Relaxed structures: C2/m NbTe2(20-1) on R-3m Bi2Te3(0001)

4 cells of NbTe2(20-1) on 9 of Bi2Te3(0001), with [010] along [10-10]; the film is strained by +3.4% and +1.5% in the plane and −1.9% along its normal. The learned potential PET-MAD placed the film on the substrate, for up to three pairs of terminations. DFT then relaxed up to 6 Å on each side of the interface, with the rest of the substrate held and the rest of the film rigid, and the same atoms of each slab alone.

The interface (54 Bi, 24 Nb and 129 Te atoms), relaxed in r2SCAN+rVV10:
207
Lattice="0 7.6092 0 -19.7693 -3.8046 0 0 0 56" pbc="T T F"
Te -19.762 -3.8 6.878
Te -17.566 0.005 6.878
Te -13.172 0.005 6.878
Te -8.779 0.005 6.878
Te -4.386 0.005 6.878
Te -15.369 3.81 6.878
Te -10.976 3.81 6.878
Te -6.583 3.81 6.878
Te -2.189 3.81 6.878
Bi -17.566 -2.531 8.585
Bi -13.173 -2.531 8.585
Bi -19.762 1.273 8.585
Bi -15.369 1.273 8.585
Bi -10.976 1.273 8.585
Bi -6.583 1.273 8.585
Bi -2.19 1.273 8.585
Bi -8.78 5.078 8.585
Bi -4.386 5.078 8.585
Te -19.766 -1.264 10.65
Te -15.373 -1.264 10.65
Te -10.979 -1.264 10.65
Te -6.586 -1.264 10.65
Te -17.569 2.54 10.65
Te -13.176 2.54 10.65
Te -8.783 2.54 10.65
Te -4.39 2.54 10.65
Te -2.193 6.345 10.65
Bi -17.573 0 12.686
Bi -13.18 0 12.686
Bi -8.786 0 12.686
Bi -4.393 0 12.686
Bi 0 0 12.686
Bi -15.376 3.805 12.686
Bi -10.983 3.805 12.686
Bi -6.59 3.805 12.686
Bi -2.197 3.805 12.686
Te -17.573 -2.536 14.405
Te -13.18 -2.536 14.405
Te -15.376 1.268 14.405
Te -10.983 1.268 14.405
Te -6.59 1.268 14.405
Te -2.197 1.268 14.405
Te -8.786 5.073 14.405
Te -4.393 5.073 14.405
Te 0 5.073 14.405
Te -15.376 -1.268 17.418
Te -10.983 -1.268 17.418
Te -6.59 -1.268 17.418
Te -17.573 2.536 17.418
Te -13.18 2.536 17.418
Te -8.786 2.536 17.418
Te -4.393 2.536 17.418
Te 0 2.536 17.418
Te -2.197 6.341 17.418
Bi -17.573 0 19.136
Bi -13.18 0 19.136
Bi -8.786 0 19.136
Bi -4.393 0 19.136
Bi 0 0 19.136
Bi -15.376 3.805 19.136
Bi -10.983 3.805 19.136
Bi -6.59 3.805 19.136
Bi -2.197 3.805 19.136
Te -17.573 -2.536 21.175
Te -13.18 -2.536 21.175
Te -15.376 1.268 21.175
Te -10.983 1.268 21.175
Te -6.59 1.268 21.175
Te -2.197 1.268 21.175
Te -8.786 5.073 21.175
Te -4.393 5.073 21.175
Te 0 5.073 21.175
Bi -15.376 -1.268 23.213
Bi -10.983 -1.268 23.213
Bi -6.59 -1.268 23.213
Bi -17.573 2.536 23.213
Bi -13.18 2.536 23.213
Bi -8.786 2.536 23.213
Bi -4.393 2.536 23.213
Bi 0 2.536 23.213
Bi -2.197 6.341 23.213
Te -17.573 0 24.932
Te -13.18 0 24.932
Te -8.786 0 24.932
Te -4.393 0 24.932
Te 0 0 24.932
Te -15.376 3.805 24.932
Te -10.983 3.805 24.932
Te -6.59 3.805 24.932
Te -2.197 3.805 24.932
Te -17.573 -2.536 27.945
Te -13.18 -2.536 27.945
Te -15.376 1.268 27.945
Te -10.983 1.268 27.945
Te -6.59 1.268 27.945
Te -2.197 1.268 27.945
Te -8.786 5.073 27.945
Te -4.393 5.073 27.945
Te 0 5.073 27.945
Bi -15.376 -1.268 29.664
Bi -10.983 -1.268 29.664
Bi -6.59 -1.268 29.664
Bi -17.573 2.536 29.664
Bi -13.18 2.536 29.664
Bi -8.786 2.536 29.664
Bi -4.393 2.536 29.664
Bi 0 2.536 29.664
Bi -2.197 6.341 29.664
Te -17.559 -0.027 31.704
Te -13.171 0.021 31.695
Te -8.811 -0.022 31.699
Te -4.387 -0.007 31.712
Te -15.384 3.802 31.711
Te -10.96 3.787 31.702
Te -6.597 3.823 31.7
Te -2.211 3.775 31.706
Te 0 7.597 31.718
Bi -13.153 -2.526 33.712
Bi -15.377 1.254 33.729
Bi -6.623 1.271 33.71
Bi -0.001 5.019 33.74
Bi -4.391 5.058 33.737
Bi -17.584 -2.56 33.775
Bi -2.182 1.237 33.772
Bi -10.969 1.266 33.778
Bi -8.801 5.069 33.787
Te -15.333 -1.302 35.429
Te -6.584 -1.232 35.431
Te -17.607 2.474 35.448
Te -4.442 2.485 35.42
Te -13.183 2.579 35.42
Te -10.995 -1.28 35.507
Te -8.779 2.525 35.509
Te -0.002 2.517 35.521
Te -2.157 6.278 35.454
Te -13.383 -2.53 38.755
Te -3.518 -0.553 38.792
Te -13.392 1.257 38.787
Te -6.614 1.297 38.824
Te -3.46 3.261 38.805
Te -16.534 -0.573 38.866
Te -16.483 3.236 38.865
Te -6.607 5.081 38.853
Te -10.028 -0.628 39.368
Te -0.139 1.344 39.391
Te -10.025 3.175 39.358
Te -0.136 5.154 39.368
Nb -12.706 -0.645 40.636
Nb -2.822 1.347 40.649
Nb -12.71 3.175 40.625
Nb -15.529 -2.471 40.726
Nb -5.682 -0.603 40.713
Nb -15.541 1.317 40.726
Nb -5.641 3.188 40.718
Nb -2.813 5.165 40.659
Nb -18.352 -0.546 40.842
Nb -8.451 1.269 40.802
Nb -18.333 3.255 40.822
Nb -8.458 5.073 40.806
Te -11.132 1.279 42.084
Te -1.254 3.246 42.125
Te -11.133 5.077 42.093
Te -1.242 7.055 42.109
Te -14.542 -0.591 42.588
Te -4.673 1.304 42.583
Te -14.541 3.215 42.578
Te -4.674 5.117 42.582
Te -17.648 -2.461 42.695
Te -7.786 -0.627 42.679
Te -17.653 1.351 42.698
Te -7.775 3.176 42.674
Te -13.462 -2.492 45.427
Te -10.383 -0.583 45.358
Te -3.577 -0.59 45.427
Te -13.462 1.312 45.427
Te -0.498 1.319 45.358
Te -10.383 3.222 45.358
Te -3.577 3.215 45.427
Te -0.498 5.124 45.358
Te -16.906 -0.594 45.914
Te -7.021 1.309 45.914
Te -16.906 3.211 45.914
Te -7.021 5.113 45.914
Nb -19.561 -0.582 47.216
Nb -9.677 1.32 47.216
Nb -19.561 3.222 47.216
Nb -9.677 5.125 47.216
Nb -15.322 -2.492 47.341
Nb -12.504 -0.592 47.303
Nb -5.437 -0.59 47.341
Nb -15.322 1.313 47.341
Nb -2.619 1.311 47.303
Nb -12.504 3.213 47.303
Nb -5.437 3.215 47.341
Nb -2.619 5.115 47.303
Te -17.985 -2.487 48.665
Te -8.1 -0.585 48.665
Te -17.985 1.317 48.665
Te -8.1 3.22 48.665
Te -14.642 -0.593 49.22
Te -11.493 1.311 49.184
Te -4.757 1.309 49.22
Te -14.642 3.211 49.22
Te -1.609 3.214 49.184
Te -11.493 5.116 49.184
Te -4.757 5.114 49.22
Te -1.609 7.018 49.184

The strained slab of C2/m NbTe2(20-1) alone (24 Nb and 48 Te atoms), relaxed in r2SCAN+rVV10:
72
Lattice="0 7.6092 0 -19.7693 -3.8046 0 0 0 24" pbc="T T F"
Te -13.192 -2.483 6.761
Te -3.31 -0.582 6.757
Te -13.195 1.319 6.757
Te -3.307 3.225 6.761
Te -16.309 -0.585 6.856
Te -6.422 1.316 6.858
Te -16.307 3.219 6.858
Te -6.424 5.121 6.856
Te -19.71 -2.485 7.38
Te -9.826 -0.584 7.383
Te -19.711 1.319 7.383
Te -9.825 3.222 7.38
Nb -12.501 -0.576 8.636
Nb -2.616 1.318 8.632
Nb -12.5 3.22 8.632
Nb -2.616 5.131 8.636
Nb -15.321 -2.484 8.737
Nb -5.435 -0.581 8.738
Nb -15.32 1.322 8.738
Nb -5.436 3.224 8.737
Nb -18.146 -0.585 8.83
Nb -8.259 1.313 8.833
Nb -18.144 3.216 8.833
Nb -8.261 5.121 8.83
Te -10.931 1.322 10.096
Te -1.048 3.225 10.094
Te -10.933 5.127 10.094
Te -1.046 7.029 10.096
Te -14.334 -0.583 10.591
Te -4.451 1.319 10.589
Te -14.336 3.221 10.589
Te -4.449 5.124 10.591
Te -17.439 -2.485 10.694
Te -7.554 -0.585 10.697
Te -17.439 1.318 10.697
Te -7.555 3.221 10.694
Te -13.263 -2.485 13.43
Te -10.184 -0.575 13.362
Te -3.379 -0.582 13.43
Te -13.263 1.32 13.43
Te -0.299 1.327 13.362
Te -10.184 3.23 13.362
Te -3.379 3.222 13.43
Te -0.299 5.132 13.362
Te -16.707 -0.586 13.917
Te -6.822 1.316 13.917
Te -16.707 3.219 13.917
Te -6.822 5.121 13.917
Nb -19.363 -0.574 15.219
Nb -9.478 1.328 15.219
Nb -19.363 3.23 15.219
Nb -9.478 5.133 15.219
Nb -15.123 -2.484 15.344
Nb -12.305 -0.584 15.307
Nb -5.239 -0.582 15.344
Nb -15.123 1.321 15.344
Nb -2.42 1.319 15.307
Nb -12.305 3.221 15.307
Nb -5.239 3.223 15.344
Nb -2.42 5.123 15.307
Te -17.786 -2.479 16.668
Te -7.902 -0.577 16.668
Te -17.786 1.325 16.668
Te -7.902 3.227 16.668
Te -14.443 -0.585 17.223
Te -11.295 1.319 17.188
Te -4.559 1.317 17.223
Te -14.443 3.219 17.223
Te -1.41 3.221 17.188
Te -11.295 5.124 17.188
Te -4.559 5.122 17.223
Te -1.41 7.026 17.188
